Relaxed structures from a DFT study of Si on B's site next to a vacancy of N in BN (F-43m)

They can include metastable forms, forms that only their symmetry keeps from distorting, and reference structures, such as a clean host or a free molecule. Many lattices were held, and may come from another functional. Learned potentials proposed many of the starting structures, and made any amorphous part.

A supercell with the defect (107 B, 107 N and 1 Si atoms, charge -2), relaxed in r2SCAN:
215
Lattice="0 10.8294 0 -10.8294 0 0 0 0 10.8294" pbc="T T T"
B -7.213 0.008 0.008
B -8.992 1.807 0.009
B -7.208 3.618 0.002
B -9.024 5.416 0.001
B -5.415 5.415 0
B -7.234 7.235 0.004
B -3.618 7.208 0.002
B -0.008 7.214 0.008
B -5.416 9.025 0.001
B -1.806 8.992 0.009
B -9.043 9.044 0.135
N -9.828 0.91 0.91
N -6.299 0.91 0.91
N -2.683 0.881 0.881
N -8.094 2.731 0.91
N -4.498 2.702 0.899
N -0.881 2.683 0.881
N -9.922 4.508 0.902
N -6.306 4.515 0.905
N -2.702 4.498 0.899
N -8.117 6.308 0.911
N -4.515 6.306 0.905
N -0.91 6.3 0.91
N -6.308 8.117 0.911
N -2.731 8.094 0.909
N -0.91 9.828 0.91
N -4.508 9.922 0.902
N -9.925 8.053 0.97
N -8.053 9.925 0.97
B -8.991 0.01 1.806
B -10.787 1.758 1.757
B -7.207 1.81 1.809
B -3.585 1.788 1.788
B -9.014 3.608 1.805
B -5.404 3.606 1.802
B -1.788 3.585 1.788
B -10.828 5.404 1.806
B -7.215 5.414 1.807
B -3.606 5.404 1.802
B -9.029 7.195 1.827
B -5.414 7.215 1.807
B -1.809 7.208 1.809
B -7.194 9.029 1.827
B -3.608 9.014 1.805
B -0.009 8.992 1.806
B -5.403 10.828 1.806
B -1.757 10.787 1.757
N -8.094 0.91 2.731
N -4.498 0.899 2.702
N -0.881 0.881 2.683
N -9.913 2.704 2.704
N -6.303 2.71 2.71
N -2.695 2.694 2.694
N -8.114 4.514 2.714
N -4.506 4.506 2.706
N -0.899 4.498 2.702
N -9.925 6.293 2.729
N -6.314 6.314 2.713
N -2.71 6.303 2.71
N -8.113 8.113 2.724
N -4.514 8.114 2.714
N -0.91 8.094 2.731
N -9.918 9.918 2.709
N -6.293 9.925 2.729
N -2.704 9.914 2.704
B -7.208 0.003 3.618
B -9.014 1.805 3.608
B -5.404 1.803 3.606
B -1.788 1.788 3.585
B -10.82 3.6 3.599
B -7.214 3.611 3.611
B -3.601 3.601 3.601
B -9.024 5.41 3.618
B -5.413 5.413 3.61
B -1.803 5.404 3.606
B -7.22 7.22 3.618
B -3.611 7.214 3.611
B -0.002 7.208 3.618
B -9.023 9.023 3.609
B -5.409 9.024 3.618
B -1.805 9.014 3.608
B -10.818 10.819 3.593
B -3.599 10.82 3.599
N -9.922 0.902 4.508
N -6.306 0.905 4.515
N -2.702 0.899 4.498
N -8.114 2.714 4.514
N -4.506 2.706 4.506
N -0.899 2.702 4.498
N -9.924 4.512 4.512
N -6.313 4.514 4.514
N -2.706 4.506 4.506
N -8.121 6.317 4.521
N -4.514 6.313 4.514
N -0.905 6.306 4.515
N -9.927 8.118 4.517
N -6.317 8.121 4.521
N -2.714 8.114 4.513
N -8.118 9.927 4.517
N -4.512 9.924 4.512
N -0.902 9.922 4.508
B -9.024 0.002 5.416
B -5.415 0.001 5.415
B -10.828 1.807 5.403
B -7.215 1.807 5.414
B -3.606 1.803 5.404
B -9.024 3.618 5.409
B -5.413 3.611 5.412
B -1.803 3.606 5.404
B -7.221 5.42 5.419
B -3.611 5.413 5.412
B 0 5.415 5.415
B -9.027 7.226 5.425
B -5.42 7.221 5.419
B -1.807 7.215 5.414
B -7.226 9.028 5.425
B -3.618 9.024 5.409
B -0.001 9.025 5.416
B -1.806 10.828 5.403
N -8.118 0.911 6.308
N -4.515 0.905 6.306
N -0.91 0.91 6.299
N -9.925 2.729 6.293
N -6.314 2.713 6.314
N -2.711 2.71 6.303
N -8.121 4.521 6.317
N -4.514 4.514 6.313
N -0.905 4.515 6.306
N -9.931 6.321 6.321
N -6.321 6.321 6.321
N -2.713 6.314 6.314
N -8.131 8.131 6.331
N -4.521 8.121 6.317
N -0.911 8.117 6.308
N -9.932 9.932 6.317
N -6.321 9.931 6.321
N -2.729 9.925 6.293
B -7.234 0.005 7.234
B -3.618 0.003 7.208
B -0.008 0.008 7.213
B -9.029 1.827 7.194
B -5.414 1.807 7.215
B -1.81 1.81 7.207
B -7.22 3.618 7.22
B -3.611 3.611 7.214
B -0.003 3.618 7.208
B -9.027 5.426 7.226
B -5.42 5.42 7.221
B -1.807 5.414 7.215
B -7.231 7.232 7.231
B -3.618 7.22 7.22
B -0.005 7.235 7.234
B -5.425 9.028 7.226
B -1.828 9.029 7.194
B -9.048 9.048 7.259
N -6.309 0.911 8.117
N -2.731 0.91 8.094
N -9.925 0.97 8.053
N -8.113 2.724 8.113
N -4.514 2.714 8.114
N -0.91 2.731 8.094
N -9.927 4.517 8.118
N -6.318 4.521 8.12
N -2.714 4.514 8.114
N -8.131 6.331 8.131
N -4.521 6.317 8.12
N -0.911 6.308 8.117
N -9.954 8.144 8.143
N -6.331 8.131 8.131
N -2.724 8.113 8.112
N -4.518 9.927 8.118
N -0.97 9.925 8.052
N -8.144 9.953 8.143
B -5.416 0.002 9.024
B -1.807 0.01 8.991
B -9.042 0.133 9.042
B -7.195 1.827 9.029
B -3.608 1.806 9.014
B -0.009 1.807 8.991
B -9.023 3.609 9.023
B -5.41 3.618 9.023
B -1.805 3.608 9.014
B -7.226 5.426 9.027
B -3.618 5.41 9.023
B -0.001 5.416 9.024
B -5.425 7.226 9.027
B -1.827 7.194 9.028
B -9.048 7.26 9.047
B -7.259 9.048 9.047
B -3.609 9.023 9.023
B -0.135 9.044 9.042
N -0.91 0.91 9.828
N -4.508 0.902 9.922
N -8.053 0.97 9.925
N -9.918 2.709 9.918
N -6.293 2.729 9.925
N -2.704 2.704 9.913
N -8.118 4.517 9.927
N -4.512 4.512 9.924
N -0.902 4.508 9.922
N -9.932 6.317 9.932
N -6.321 6.321 9.93
N -2.729 6.293 9.925
N -4.517 8.118 9.927
N -0.97 8.053 9.924
N -6.317 9.932 9.932
N -2.71 9.918 9.918
N -8.144 8.144 9.953
Si -10.342 10.341 10.342
B -5.403 1.807 10.828
B -1.757 1.758 10.786
B -10.818 3.594 10.818
B -3.599 3.6 10.82
B -1.806 5.404 10.827
B -3.594 10.819 10.818
